Relaxed point defects in GaAlCu2O4 (C2/m)

Each is one defect in a periodic cell, named by the atoms that it adds and removes. Nearby atoms may have rearranged, and its site needn't be the most stable one. Unless it was free, the lattice is the bulk crystal's, which may come from another functional.

Cu in place of one Al atom (Al9Cu21Ga10O40, charge -2), relaxed in r2SCAN:
80
Lattice="-1.4756 0 9.979 5.0051 -7.2588 4.9909 5.0051 7.2588 4.9909" pbc="T T T"
O 0.537 -0.232 3.534
Cu 2.319 -2.918 3.706
Cu 2.327 2.993 3.738
Cu 2.329 -0.105 3.756
Ga 4.994 -4.36 5.009
Ga 5.006 -1.452 4.991
Ga -0.723 -0.003 4.97
Ga 5.005 4.353 4.994
O 5.875 -2.867 6.011
O 5.864 0.015 6.014
O 5.863 2.887 6.014
O 5.875 5.771 6.016
Cu 1.952 -1.443 6.27
Cu 1.955 1.446 6.282
O 3.737 -4.135 6.447
O 3.792 -1.394 6.558
O 3.79 1.45 6.557
O 3.79 4.293 6.558
Cu 4.671 -5.809 7.494
Al 4.636 -2.889 7.48
Al 4.639 0.011 7.483
Al 4.637 2.888 7.484
Al 4.638 5.788 7.488
O 5.486 -1.393 8.409
O -0.258 -0.018 8.392
O 5.486 1.45 8.409
O 5.484 4.292 8.409
O 5.537 -4.134 8.512
Cu 1.576 -2.901 8.691
Cu 7.326 -1.439 8.695
Cu 1.571 0.008 8.701
Cu 7.321 1.45 8.686
Cu 1.569 2.894 8.7
O 3.402 -2.871 8.953
O 3.414 0.013 8.953
O 3.412 2.885 8.954
O 3.4 5.766 8.956
O 3.333 -5.815 9.133
Ga 4.277 -4.364 9.954
Ga 4.273 -1.452 9.974
Ga 10.001 0.003 10.004
Ga 4.268 1.45 9.982
Ga 4.271 4.352 9.976
O 5.131 -5.809 11.025
O 5.108 -2.882 11.024
O 5.115 0.007 11.01
O 5.11 2.894 11.01
O 5.108 5.778 11.033
Cu 6.955 -0.087 11.231
Cu 1.25 1.456 11.154
Cu 6.95 3.002 11.213
Cu 6.954 -2.918 11.264
Cu 1.222 -1.461 11.265
O 3.051 -1.438 11.548
O 8.75 -0.214 11.453
O 3.054 -4.342 11.563
O 3.056 1.45 11.556
O 3.049 4.336 11.552
Al 3.901 -5.809 12.474
Al 3.901 -2.903 12.471
Al 3.902 0.002 12.472
Al 3.901 2.898 12.475
Al 3.9 5.801 12.476
O 4.747 -4.338 13.38
O 4.753 -1.437 13.394
O 4.748 1.451 13.391
O 4.752 4.338 13.399
Cu 6.581 -1.463 13.683
Cu 6.556 1.446 13.791
O 2.67 -5.81 13.921
O 2.693 -2.88 13.916
O 2.692 0.005 13.935
O 2.689 2.893 13.937
O 2.691 5.781 13.922
Ga 3.534 1.45 14.963
O 4.475 -5.806 15.803
Cu 6.232 0.007 16.243
Cu 6.231 2.889 16.244
Cu 6.225 -2.897 16.256
O 8.06 -0.021 16.557

Ga in place of one O atom (Al10Cu20Ga11O39, charge +1), loosely relaxed in r2SCAN:
80
Lattice="-1.4756 0 9.979 5.0051 -7.2588 4.9909 5.0051 7.2588 4.9909" pbc="T T T"
O 0.524 -0.012 3.487
Cu 2.33 -2.936 3.709
Cu 2.309 2.895 3.731
Cu 2.325 0.009 3.782
Ga 4.97 -4.37 4.999
Ga 4.983 -1.474 5.001
Ga -0.734 -0.002 5.016
Ga 5.012 7.243 4.997
O 5.84 -5.805 6.019
O 5.836 -2.927 6.025
O 5.844 -0.012 6.005
O 5.861 2.892 6.008
O 5.917 5.773 6.003
Cu 1.932 -1.471 6.273
Cu 1.928 1.453 6.261
O 3.762 -1.48 6.539
O 3.764 1.457 6.534
O 3.756 -4.386 6.577
O 3.817 4.353 6.569
Al 4.604 -0.014 7.446
Al 4.671 -5.813 7.511
Al 4.608 -2.912 7.494
Al 4.636 2.885 7.471
Al 4.813 5.776 7.52
O 5.465 1.437 8.343
O 5.481 -4.358 8.421
O 5.484 -1.45 8.36
O -0.312 -0.008 8.4
O 5.512 4.312 8.43
Cu 1.507 -0.052 8.606
Cu 1.581 -2.881 8.701
Cu 7.3 -1.432 8.715
Cu 7.286 1.445 8.673
Cu 1.541 2.894 8.688
O 3.315 -0.03 8.833
O 3.418 -5.828 8.948
O 3.381 2.919 8.929
O 3.422 -2.875 8.978
O 3.444 5.787 8.967
Ga 3.989 1.419 9.927
Ga 4.241 -4.34 9.984
Ga 4.323 -1.372 9.999
Ga 4.291 4.333 9.999
Cu 5.912 0.435 10.58
O 5.09 -5.802 11.02
O 5.128 -2.921 11.02
O 5.084 2.884 11.014
O 5.098 5.794 11.027
Cu 6.979 -3.007 11.242
Cu 1.262 -1.479 11.239
Cu 1.166 1.454 11.311
Cu 6.924 2.851 11.258
O 3.025 4.338 11.55
O 3.031 -4.355 11.556
O 3.081 -1.436 11.565
O 8.937 -0.059 11.625
O 2.984 1.439 11.592
Ga 7.2 -0.66 12.012
Al 3.86 -5.812 12.478
Al 3.907 -2.916 12.481
Al 3.832 -0.008 12.521
Al 3.893 2.897 12.48
Al 3.865 5.793 12.479
O 4.723 -4.375 13.408
O 4.741 -1.469 13.431
O 4.747 1.427 13.37
O 4.746 4.348 13.392
Cu 6.589 1.421 13.632
O 2.675 -2.919 13.937
O 2.677 2.893 13.943
O 2.639 -5.826 13.957
Cu 6.534 -1.621 14.039
O 2.669 -0.008 13.968
O 2.659 5.793 13.966
Ga 3.531 1.446 14.97
Ga 3.542 4.342 14.962
Cu 6.194 -2.944 16.276
Cu 6.197 -0.027 16.254
Cu 6.215 2.922 16.25
O 8.021 -0.013 16.538

Ga in place of one O atom (Al10Cu20Ga11O39, charge +3), loosely relaxed in r2SCAN:
80
Lattice="-1.4756 0 9.979 5.0051 -7.2588 4.9909 5.0051 7.2588 4.9909" pbc="T T T"
O 0.451 -0.013 3.424
Cu 2.302 -2.877 3.693
Cu 2.306 2.863 3.715
Cu 2.251 -0.03 3.764
Ga 4.999 1.457 5.037
Ga 4.93 -1.47 5.064
O 5.879 -5.797 6.017
O 5.856 -2.898 6.021
O 5.852 -0.023 6.027
O 5.856 2.897 6.023
O 5.855 5.789 6.02
Cu 1.932 -1.45 6.316
Cu 1.945 1.41 6.286
O 3.776 4.33 6.547
O 3.781 -4.353 6.553
O 3.761 -1.463 6.625
O 3.775 1.439 6.595
Al 4.644 -5.825 7.479
Al 4.644 -2.932 7.491
Al 4.648 -0.006 7.5
Al 4.64 2.917 7.484
Al 4.617 5.811 7.47
O 5.477 -4.365 8.429
O -0.248 -0.004 8.403
O 5.5 1.449 8.415
O 5.475 4.359 8.41
O 5.467 -1.465 8.456
Cu 7.343 1.51 8.589
Cu 1.543 -2.938 8.688
Cu 7.309 -1.441 8.734
Cu 1.58 0.014 8.724
Cu 1.565 2.884 8.709
O 3.383 -5.839 8.927
O 3.378 -2.966 8.943
O 3.403 2.921 8.942
O 3.441 0.021 9.014
O 3.392 5.796 8.96
Ga 4.111 -1.525 9.889
Ga 4.248 1.527 9.933
Ga 4.217 -4.422 9.955
Ga -1.444 -0.01 9.975
Ga 4.272 4.37 9.979
Cu 7.109 0.648 10.818
O 5.114 -5.8 11.005
O 5.124 -2.867 11.034
O 5.121 2.885 11.016
O 5.109 5.802 11.016
Cu 6.996 -3.249 11.181
Cu 1.238 1.409 11.209
Cu 1.21 -1.436 11.265
Cu 6.953 3.009 11.275
O 3.043 -4.347 11.535
O 3.081 -1.404 11.544
O 8.814 0.018 11.52
O 3.099 1.381 11.512
O 3.039 4.325 11.542
Ga 6.148 -1.118 11.743
Al 3.903 -5.823 12.475
Al 3.842 -2.948 12.495
Al 3.898 2.897 12.485
Al 3.886 5.798 12.476
Al 3.675 0.023 12.61
O 4.746 -4.344 13.394
O 4.755 -1.429 13.357
O 4.711 1.391 13.387
O 4.734 4.335 13.395
Cu 6.554 1.4 13.644
O 2.679 -5.799 13.928
O 2.671 -2.886 13.948
O 2.669 2.866 13.938
O 2.669 5.802 13.94
Cu 6.548 -1.519 14.032
O 2.599 -0.023 14.04
Ga 3.536 -4.37 14.974
Ga 9.26 -0.011 14.972
Ga 3.527 4.353 14.96
Cu 6.214 2.923 16.242
Cu 6.215 -2.919 16.265
Cu 6.215 -0.014 16.26
O 8.042 -0.005 16.539

Ga in place of one O atom (Al10Cu20Ga11O39, charge -1), loosely relaxed in r2SCAN:
80
Lattice="-1.4756 0 9.979 5.0051 -7.2588 4.9909 5.0051 7.2588 4.9909" pbc="T T T"
O 0.473 -0.029 3.475
Cu 2.274 -2.956 3.723
Cu 2.266 -0.04 3.801
Cu 2.294 2.876 3.752
Ga 5.028 -4.373 5.019
Ga 4.946 -1.49 5.025
Ga 4.994 1.427 5.003
Ga 4.958 4.327 4.991
O 5.927 -5.786 6.029
O 5.834 -2.911 6.048
O 5.819 -0.035 6.009
O 5.818 2.883 5.996
O 5.839 5.75 6.028
Cu 1.902 -1.425 6.305
Cu 1.907 1.442 6.25
O 3.735 1.429 6.529
O 3.798 -4.357 6.59
O 3.745 -1.479 6.579
O 3.76 4.32 6.552
Al 4.702 -5.825 7.519
Al 4.635 -2.903 7.532
Al 4.58 -0.001 7.492
Al 4.567 2.882 7.498
Al 4.602 5.795 7.485
O 5.502 1.458 8.264
O 5.472 -4.367 8.445
O 5.478 -1.454 8.394
O -0.25 -0.031 8.415
Cu 7.374 1.471 8.423
O 5.456 4.35 8.406
Cu 1.54 -2.885 8.734
Cu 1.594 0.036 8.686
Cu 1.586 2.842 8.711
Cu 7.286 -1.387 8.794
O 3.397 -5.837 8.938
O 3.412 -0.009 8.928
O 3.409 2.889 8.942
O 3.385 -2.902 8.977
O 3.38 5.794 8.957
Ga 4.183 -4.397 9.987
Ga 4.187 -1.402 10.032
Ga -1.409 -0.027 10.003
Ga 4.183 4.301 9.962
Ga 4.928 1.281 10.156
Cu 7.388 1.082 10.751
O 5.067 -5.854 11.018
O 5.021 -3.072 11.044
O 5.068 5.786 11.021
O 5.1 3.025 11.073
Cu 1.294 1.468 11.185
Cu 6.905 -3.062 11.274
Cu 1.156 -1.555 11.32
Ga 6.248 -0.697 11.332
Cu 6.943 3.258 11.412
O 2.979 -4.425 11.584
O 2.955 -1.519 11.62
O 8.937 0.044 11.562
O 3.1 1.388 11.555
O 2.992 4.341 11.578
Al 3.889 -5.846 12.489
Al 3.847 -2.972 12.498
Al 3.722 -0.051 12.523
Al 3.86 2.866 12.457
Al 3.869 5.773 12.487
O 4.74 -4.391 13.42
O 4.652 -1.501 13.44
O 4.721 1.376 13.379
O 4.714 4.332 13.422
Cu 6.573 1.354 13.552
Cu 6.522 -1.484 13.7
O 2.66 2.862 13.93
O 2.701 -5.831 13.963
O 2.638 -2.965 13.978
O 2.61 -0.028 13.996
O 2.666 5.804 13.963
Ga 9.229 -0.037 14.986
Cu 6.184 -0.055 16.245
Cu 6.185 -2.894 16.274
Cu 6.168 2.873 16.253
O 8.013 -0.034 16.564

Ga in place of one O atom (Al10Cu20Ga11O39, charge -3), loosely relaxed in r2SCAN:
80
Lattice="-1.4756 0 9.979 5.0051 -7.2588 4.9909 5.0051 7.2588 4.9909" pbc="T T T"
O 0.494 -0.036 3.49
Cu 2.26 -2.985 3.727
Cu 2.288 -0.036 3.791
Cu 2.278 2.918 3.769
Ga 4.921 -1.49 5.023
Ga 4.986 1.444 5.014
Ga 4.957 4.342 4.995
O 5.938 -5.786 6.02
O 5.825 -2.926 6.024
O 5.801 -0.029 6.019
O 5.799 2.903 6.027
O 5.885 5.745 6.041
Cu 1.892 1.457 6.245
Cu 1.875 -1.453 6.277
O 3.707 -1.494 6.534
O 3.719 1.431 6.529
O 3.815 -4.367 6.58
O 3.772 4.344 6.56
Al 4.714 -5.829 7.528
Al 4.631 -2.908 7.509
Al 4.569 -0.02 7.493
Al 4.54 2.886 7.507
Al 4.626 5.788 7.498
O 5.452 -1.484 8.29
O 5.461 1.472 8.276
O 5.468 -4.369 8.439
O -0.245 -0.02 8.399
Cu 7.359 1.455 8.407
O 5.451 4.342 8.42
Cu 1.545 -2.875 8.713
Cu 1.595 0.013 8.672
Cu 1.558 2.894 8.678
O 3.413 -5.844 8.934
O 3.395 -0.048 8.906
O 3.36 2.94 8.908
O 3.382 -2.914 8.959
O 3.399 5.787 8.966
Cu 7.218 -1.142 9.199
Ga 4.15 -4.398 9.974
Ga 4.302 -1.393 9.987
Ga -1.387 -0.038 9.998
Ga 4.159 4.29 9.97
Ga 5.109 1.224 10.218
Cu 7.475 1.001 10.707
O 5.05 -5.858 11.02
O 5.004 -3.091 11.041
O 5.043 5.785 11.028
O 5.085 3.014 11.065
Cu 6.905 -2.991 11.236
Cu 1.302 1.468 11.207
Cu 1.212 -1.517 11.307
Ga 6.195 -0.623 11.416
Cu 6.942 3.189 11.413
O 2.956 -4.425 11.578
O 3.016 -1.482 11.604
O 8.995 0.027 11.573
O 3.086 1.397 11.6
O 2.982 4.335 11.589
Al 3.878 -5.841 12.481
Al 3.836 -2.957 12.488
Al 3.83 -0.013 12.541
Al 3.854 2.855 12.483
Al 3.851 5.771 12.491
Cu 6.615 1.077 13.165
O 4.723 -4.391 13.401
O 4.718 4.339 13.418
O 4.623 -1.556 13.506
O 4.678 1.462 13.475
Cu 6.521 -1.502 13.721
O 2.716 -5.832 13.955
O 2.611 -2.986 13.962
O 2.624 -0.026 13.987
O 2.63 2.901 13.957
O 2.701 5.811 13.967
Ga 3.55 -4.379 14.983
Ga 9.209 -0.037 14.981
Cu 6.182 -2.903 16.223
Cu 6.163 -0.069 16.268
Cu 6.143 2.894 16.291
O 7.998 -0.032 16.568

Ga in place of one O atom (Al10Cu20Ga11O39, charge +2, atomic moments summing to 0.8 μB), loosely relaxed in r2SCAN:
80
Lattice="-1.4756 0 9.979 5.0051 -7.2588 4.9909 5.0051 7.2588 4.9909" pbc="T T T"
O 0.474 -0.016 3.467
Cu 2.32 -2.919 3.711
Cu 2.315 2.886 3.72
Cu 2.275 -0.01 3.797
Ga 5.001 -4.38 5.003
Ga 4.983 -1.486 5.03
Ga 4.991 1.454 5.031
Ga 5.002 4.347 5.004
Ga 4.992 7.242 5.001
O 5.856 -5.825 6.031
O 5.85 -2.928 6.029
O 5.847 -0.016 6.018
O 5.853 2.899 6.034
O 5.863 5.793 6.03
Cu 1.934 -1.473 6.293
Cu 1.934 1.436 6.291
O 3.772 -4.393 6.573
O 3.763 -1.488 6.576
O 3.766 1.453 6.578
O 3.777 4.358 6.579
Al 4.59 -0.019 7.44
Al 4.673 -5.816 7.514
Al 4.612 -2.942 7.486
Al 4.614 2.906 7.489
Al 4.688 5.781 7.518
O 5.488 -4.36 8.429
O 5.498 -1.456 8.37
O -0.279 -0.016 8.42
O 5.503 1.421 8.372
O 5.495 4.324 8.432
Cu 7.363 1.578 8.547
Cu 7.351 -1.594 8.58
Cu 1.571 -2.923 8.705
Cu 1.547 -0.023 8.677
Cu 1.566 2.889 8.705
O 3.384 -0.015 8.925
O 3.411 -5.812 8.976
O 3.41 -2.922 8.963
O 3.406 2.893 8.96
O 3.419 5.769 8.984
Cu 6.113 0.037 9.913
Ga 4.277 -4.369 10.003
Ga 4.187 -1.485 9.977
Ga 4.151 1.459 9.984
Ga 4.287 4.336 10.009
Ga 4.254 7.241 10.011
O 5.105 -5.817 11.03
O 5.108 -2.893 11.027
O 5.1 2.858 11.026
O 5.106 5.787 11.035
Cu 6.95 -2.881 11.288
Cu 1.218 -1.433 11.27
Cu 1.209 1.395 11.27
Cu 6.945 2.845 11.273
O 3.039 -4.351 11.559
O 3.069 -1.405 11.573
O 8.832 -0.022 11.608
O 3.056 1.376 11.582
O 3.038 4.318 11.562
Ga 6.976 -0.111 11.971
Al 3.893 -5.82 12.487
Al 3.901 -2.924 12.497
Al 3.9 2.891 12.5
Al 3.891 5.789 12.489
Al 3.746 -0.016 12.622
O 4.749 -4.361 13.411
O 4.724 -1.448 13.42
O 4.73 1.413 13.41
O 4.748 4.329 13.413
Cu 6.557 -1.567 13.828
Cu 6.564 1.494 13.776
O 2.676 -5.812 13.946
O 2.675 -2.917 13.949
O 2.618 -0.015 14.036
O 2.675 2.879 13.954
O 2.673 5.781 13.95
Cu 6.216 -2.947 16.247
Cu 6.217 2.929 16.248
Cu 6.208 -0.017 16.259
O 8.031 -0.017 16.553

Ga in place of one O atom (Al10Cu20Ga11O39, charge -2, atomic moments summing to 0.7 μB), loosely relaxed in r2SCAN:
80
Lattice="-1.4756 0 9.979 5.0051 -7.2588 4.9909 5.0051 7.2588 4.9909" pbc="T T T"
O 0.485 -0.034 3.479
Cu 2.264 -2.968 3.719
Cu 2.276 -0.037 3.802
Cu 2.29 2.906 3.761
Ga 5.017 -4.375 5.009
Ga 4.931 -1.488 5.026
Ga 4.991 1.435 5.01
Ga 4.964 4.333 4.995
O 5.926 -5.784 6.021
O 5.823 -2.918 6.037
O 5.806 -0.03 6.019
O 5.81 2.889 6.014
O 5.867 5.747 6.036
Cu 1.899 1.452 6.246
Cu 1.89 -1.449 6.295
O 3.725 1.431 6.529
O 3.767 4.335 6.548
O 3.803 -4.364 6.586
O 3.726 -1.49 6.557
Al 4.713 -5.826 7.524
Al 4.628 -2.905 7.522
Al 4.56 -0.008 7.495
Al 4.543 2.885 7.506
Al 4.614 5.787 7.493
O 5.466 -1.466 8.346
O 5.468 1.463 8.279
O 5.473 -4.366 8.442
O -0.252 -0.025 8.404
Cu 7.36 1.464 8.405
O 5.451 4.342 8.414
Cu 1.544 -2.885 8.725
Cu 1.587 0.015 8.675
Cu 1.557 2.88 8.692
O 3.413 -5.842 8.934
Cu 7.273 -1.322 8.891
O 3.386 -0.048 8.904
O 3.362 2.939 8.907
O 3.387 -2.907 8.971
O 3.391 5.796 8.966
Ga 4.172 -4.392 9.98
Ga 4.252 -1.378 10.012
Ga -1.389 -0.033 10.001
Ga 4.161 4.291 9.963
Ga 5.119 1.232 10.212
Cu 7.468 1.039 10.72
O 5.059 -5.853 11.019
O 5.012 -3.066 11.042
O 5.058 5.78 11.025
O 5.081 3.008 11.065
Cu 6.906 -3.028 11.245
Cu 1.289 1.475 11.194
Cu 1.189 -1.538 11.31
Ga 6.259 -0.655 11.406
Cu 6.934 3.217 11.417
O 2.969 -4.422 11.577
O 2.991 -1.495 11.607
O 8.968 0.032 11.567
O 3.07 1.393 11.596
O 2.985 4.339 11.585
Al 3.878 -5.843 12.483
Al 3.841 -2.96 12.493
Al 3.765 -0.029 12.53
Al 3.844 2.856 12.464
Al 3.863 5.77 12.486
O 4.721 -4.39 13.41
Cu 6.589 1.244 13.419
O 4.698 1.414 13.423
O 4.716 4.332 13.419
O 4.628 -1.527 13.479
Cu 6.516 -1.484 13.738
O 2.649 2.882 13.948
O 2.701 -5.836 13.958
O 2.618 -2.974 13.969
O 2.614 -0.025 13.996
O 2.688 5.81 13.968
Ga 9.227 -0.039 14.985
Cu 6.178 -2.888 16.256
Cu 6.173 -0.065 16.254
Cu 6.158 2.881 16.267
O 8.008 -0.033 16.564

Ga in place of one Cu atom (Al10Cu19Ga11O40, charge +2), loosely relaxed in r2SCAN:
80
Lattice="-1.4756 0 9.979 5.0051 -7.2588 4.9909 5.0051 7.2588 4.9909" pbc="T T T"
Ga 2.375 0.309 3.298
O 0.551 0.007 3.433
Cu 2.313 -2.936 3.712
Cu 2.313 2.883 3.708
Ga 4.993 -4.352 4.988
Ga 5 -1.47 5.001
Ga 5.006 4.352 4.995
Ga 5.001 7.25 4.992
O 5.866 -5.808 6.03
O 5.859 -2.915 6.025
O 5.844 -0.011 6.002
O 5.86 2.909 6.02
O 5.873 5.812 6.038
Cu 1.944 -1.488 6.311
Cu 1.953 1.45 6.285
O 3.78 1.446 6.548
O 3.783 -4.358 6.565
O 3.777 -1.459 6.559
O 3.784 4.35 6.56
Al 4.59 -5.796 7.479
Al 4.635 -2.903 7.488
Al 4.631 -0.008 7.484
Al 4.639 2.897 7.489
Al 4.628 5.784 7.484
O 5.499 -4.376 8.417
O 5.494 -1.459 8.406
O -0.249 -0.005 8.423
O 5.493 1.445 8.398
O 5.494 4.353 8.414
Cu 1.581 -2.944 8.697
Cu 7.325 -1.434 8.702
Cu 1.581 -0.004 8.682
Cu 7.325 1.431 8.702
Cu 1.58 2.915 8.703
O 3.427 -5.826 8.96
O 3.422 -2.918 8.957
O 3.411 -0.006 8.952
O 3.415 2.9 8.953
O 3.436 5.817 8.951
Ga 4.266 -4.362 9.997
Ga 4.274 -1.456 9.973
Ga 4.286 1.446 9.964
Ga 4.272 4.35 9.986
O 5.127 -5.813 11.016
O 5.118 -2.899 11.019
O 5.125 -0.002 11.005
O 5.113 2.89 11.014
O 5.12 5.801 11.018
Cu 1.226 1.491 11.181
Cu 6.953 -2.877 11.287
Cu 1.219 -1.448 11.283
Cu 6.966 -0.005 11.261
Cu 6.952 2.899 11.272
O 3.036 1.441 11.543
O 3.048 -4.36 11.56
O 3.041 -1.444 11.559
O 8.805 -0.007 11.571
O 3.041 4.347 11.555
Al 3.899 -5.812 12.488
Al 3.899 -2.911 12.482
Al 3.944 -0.007 12.467
Al 3.904 2.904 12.475
Al 3.898 5.799 12.485
O 4.755 -4.358 13.414
O 4.744 -1.443 13.414
O 4.741 1.442 13.403
O 4.749 4.342 13.413
Cu 6.59 -1.437 13.685
Cu 6.584 1.447 13.697
O 2.671 -2.898 13.94
O 2.613 -0.001 13.919
O 2.663 2.881 13.939
O 2.683 -5.813 13.958
O 2.681 5.794 13.955
Ga 9.257 -0.007 15.004
Ga 3.558 1.456 14.986
Cu 6.221 -2.882 16.245
Cu 6.213 -0.007 16.254
Cu 6.224 2.892 16.255
O 8.047 -0.006 16.559

Ga in place of one Cu atom (Al10Cu19Ga11O40, charge +1, atomic moments summing to 0.9 μB), loosely relaxed in r2SCAN:
80
Lattice="-1.4756 0 9.979 5.0051 -7.2588 4.9909 5.0051 7.2588 4.9909" pbc="T T T"
Ga 2.378 0.336 3.282
O 0.485 -0.013 3.437
Cu 2.315 -2.946 3.705
Cu 2.316 2.883 3.707
Ga 4.987 -4.355 4.987
Ga 5.006 -1.464 5.002
Ga 5.009 4.35 4.995
O 5.84 -5.801 6.009
O 5.855 -2.912 6.024
O 5.858 -0.011 6.025
O 5.861 2.904 6.025
O 5.858 5.81 6.031
Cu 1.943 -1.488 6.325
Cu 1.955 1.461 6.291
O 3.777 -4.355 6.566
O 3.779 -1.459 6.566
O 3.785 1.445 6.557
O 3.785 4.348 6.561
Al 4.592 -5.802 7.481
Al 4.634 -2.904 7.49
Al 4.634 -0.009 7.488
Al 4.637 2.897 7.489
Al 4.623 5.791 7.491
O 5.485 -4.365 8.413
O 5.492 -1.46 8.414
O -0.252 -0.004 8.419
O 5.489 1.446 8.406
O 5.491 4.35 8.413
Cu 1.582 -2.921 8.701
Cu 7.323 -1.45 8.699
Cu 1.581 -0.001 8.691
Cu 7.321 1.438 8.69
Cu 1.579 2.905 8.71
O 3.416 -5.817 8.961
O 3.419 -2.912 8.96
O 3.415 -0.006 8.954
O 3.416 2.897 8.954
O 3.42 5.8 8.958
Ga 4.267 -4.363 9.991
Ga 4.27 -1.456 9.981
Ga 10.001 -0.003 9.98
Ga 4.284 1.447 9.975
Ga 4.271 4.351 9.985
Ga 4.257 7.25 9.999
O 5.126 -5.813 11.015
O 5.119 -2.906 11.013
O 5.128 -0.006 11.007
O 5.12 2.903 11.011
O 5.119 5.801 11.019
Cu 1.227 1.502 11.161
Cu 6.956 -2.902 11.273
Cu 1.214 -1.436 11.284
Cu 6.962 -0.008 11.262
Cu 6.953 2.913 11.27
O 3.062 1.452 11.537
O 3.05 -4.359 11.557
O 3.047 -1.45 11.56
O 8.792 -0.007 11.559
O 3.043 4.348 11.556
Al 3.901 -5.811 12.482
Al 3.902 -2.91 12.479
Al 3.94 -0.008 12.474
Al 3.907 2.904 12.476
Al 3.9 5.8 12.483
O 4.753 -4.359 13.41
O 4.754 -1.459 13.408
O 4.753 1.447 13.4
O 4.753 4.35 13.409
Cu 6.587 -1.459 13.69
Cu 6.585 1.45 13.694
O 2.676 -5.812 13.94
O 2.675 -2.903 13.94
O 2.682 2.89 13.945
O 2.68 5.797 13.949
O 2.679 -0.013 13.951
Ga 3.559 1.448 14.985
Cu 6.219 -2.898 16.251
Cu 6.22 -0.007 16.268
Cu 6.224 2.899 16.262
O 8.054 -0.007 16.552

Al in place of one O atom (Al11Cu20Ga10O39, charge +1), loosely relaxed in r2SCAN:
80
Lattice="-1.4756 0 9.979 5.0051 -7.2588 4.9909 5.0051 7.2588 4.9909" pbc="T T T"
O 0.504 -0.001 3.503
Cu 2.323 -2.893 3.727
Cu 2.32 2.907 3.727
Cu 2.298 -0.002 3.83
Ga 5.011 -4.358 5.008
Ga 5.019 -1.47 5.012
Ga 5.015 1.468 5.012
Ga 5.013 4.353 5.014
O 5.859 -5.788 6.023
O 5.845 -0.002 6.022
O 5.864 5.786 6.024
O 5.855 -2.901 6.053
O 5.861 2.897 6.051
Cu 1.935 -1.486 6.267
Cu 1.935 1.48 6.269
O 3.769 -4.374 6.575
O 3.777 -1.493 6.551
O 3.776 1.487 6.55
O 3.777 4.364 6.582
Al 4.525 -0.002 7.387
Al 4.668 -5.81 7.511
Al 4.59 -2.926 7.485
Al 4.603 2.914 7.493
Al 4.675 5.804 7.515
O 5.488 -4.322 8.426
O 5.511 -1.329 8.426
O -0.329 -0.001 8.412
O 5.515 1.352 8.406
O 5.491 4.321 8.434
Cu 7.397 1.731 8.51
Cu 7.389 -1.686 8.553
Cu 1.472 -0.008 8.553
Cu 1.58 -2.918 8.676
Cu 1.578 2.915 8.676
O 3.261 -0.003 8.761
O 3.42 -5.787 8.972
O 3.416 -2.863 8.962
O 3.413 2.858 8.965
O 3.42 5.781 8.974
Al 6.153 0.046 9.691
Ga 4.286 -4.324 10
Ga 4.054 -1.362 10.023
Ga 9.967 0.001 10.006
Ga 4.022 1.36 10.038
Ga 4.282 4.322 10.005
O 5.103 -5.79 11.026
O 5.078 -2.822 11.004
O 5.069 2.828 11.011
O 5.101 5.79 11.028
Cu 6.927 2.704 11.248
Cu 6.938 -2.743 11.256
Cu 1.18 -1.446 11.326
Cu 1.17 1.443 11.336
O 3.049 -4.329 11.552
O 2.994 -1.419 11.644
O 8.931 -0.007 11.635
O 3.042 4.325 11.559
Cu 7.001 -0.021 11.74
O 2.981 1.421 11.659
Al 3.89 -5.796 12.481
Al 3.91 -2.902 12.493
Al 3.906 2.904 12.499
Al 3.888 5.795 12.481
Al 3.78 0 12.593
O 4.76 -4.327 13.402
O 4.751 -1.419 13.396
O 4.748 1.422 13.396
O 4.759 4.333 13.406
Cu 6.583 -1.472 13.718
Cu 6.584 1.47 13.705
O 2.7 -5.773 13.936
O 2.701 5.77 13.943
O 2.692 -2.898 13.96
O 2.649 -0.004 14.034
O 2.688 2.898 13.964
Ga 9.255 -0.002 14.992
Cu 6.229 2.952 16.238
Cu 6.22 -2.945 16.263
Cu 6.209 0 16.256
O 8.032 -0.001 16.539

Al in place of one O atom (Al11Cu20Ga10O39, charge +3), loosely relaxed in r2SCAN:
80
Lattice="-1.4756 0 9.979 5.0051 -7.2588 4.9909 5.0051 7.2588 4.9909" pbc="T T T"
O 0.446 0.015 3.397
Cu 2.306 -2.846 3.683
Cu 2.254 -0.015 3.728
Cu 2.302 2.878 3.688
Ga 4.999 1.48 5.013
Ga 4.916 -1.446 5.059
O 5.864 -5.782 6.006
O 5.856 -2.873 6.004
O 5.853 -0.005 6
O 5.861 2.914 6.004
O 5.846 5.825 6.005
Cu 1.93 -1.427 6.305
Cu 1.945 1.411 6.268
O 3.782 -4.328 6.544
O 3.792 4.348 6.533
O 3.757 -1.44 6.611
O 3.778 1.459 6.569
Al 4.618 -5.808 7.455
Al 4.639 -2.905 7.482
Al 4.646 0.022 7.479
Al 4.65 2.935 7.475
Al 4.608 5.834 7.452
O 5.47 -4.341 8.42
O 5.473 -1.44 8.422
O -0.256 0.024 8.394
O 5.509 1.467 8.391
O 5.483 4.383 8.394
Cu 7.336 1.505 8.649
Cu 1.554 -2.896 8.691
Cu 7.311 -1.426 8.718
Cu 1.57 0.041 8.708
Cu 1.578 2.924 8.688
O 3.376 -5.82 8.913
O 3.419 2.93 8.936
O 3.405 5.815 8.949
O 3.396 -2.918 8.958
O 3.429 0.057 8.976
Ga 4.201 -4.401 9.927
Ga 4.143 -1.446 9.874
Ga 4.292 1.522 9.94
Ga 4.265 -7.249 9.964
Ga 4.28 4.384 9.965
Cu 6.924 0.449 10.912
O 5.113 -5.764 10.986
O 5.128 2.914 11.01
O 5.111 5.828 11.004
Cu 7.048 -3.312 11.085
O 5.167 -2.784 11.063
Cu 1.204 -1.413 11.247
Cu 1.223 1.433 11.196
Cu 6.959 2.958 11.257
O 3.048 -4.322 11.51
O 3.077 -1.387 11.531
O 8.765 0.038 11.498
O 3.079 1.424 11.494
O 3.04 4.352 11.531
Al 6.021 -1.346 11.886
Al 3.907 -5.801 12.464
Al 3.797 -2.938 12.477
Al 3.898 2.928 12.469
Al 3.888 5.824 12.462
Al 3.675 0.07 12.564
O 4.806 -1.395 13.282
O 4.747 -4.308 13.375
O 4.704 1.421 13.37
O 4.741 4.362 13.383
Cu 6.548 1.406 13.615
O 2.68 -5.766 13.916
O 2.678 -2.853 13.939
O 2.665 2.893 13.922
O 2.668 5.821 13.922
O 2.611 -0.014 14.008
Cu 6.567 -1.467 14.171
Ga 3.539 4.378 14.947
Ga 3.527 -7.244 14.954
Ga 3.544 -4.347 14.966
Cu 6.216 2.937 16.22
Cu 6.213 -2.909 16.273
Cu 6.213 0.015 16.264
O 8.043 0.023 16.524
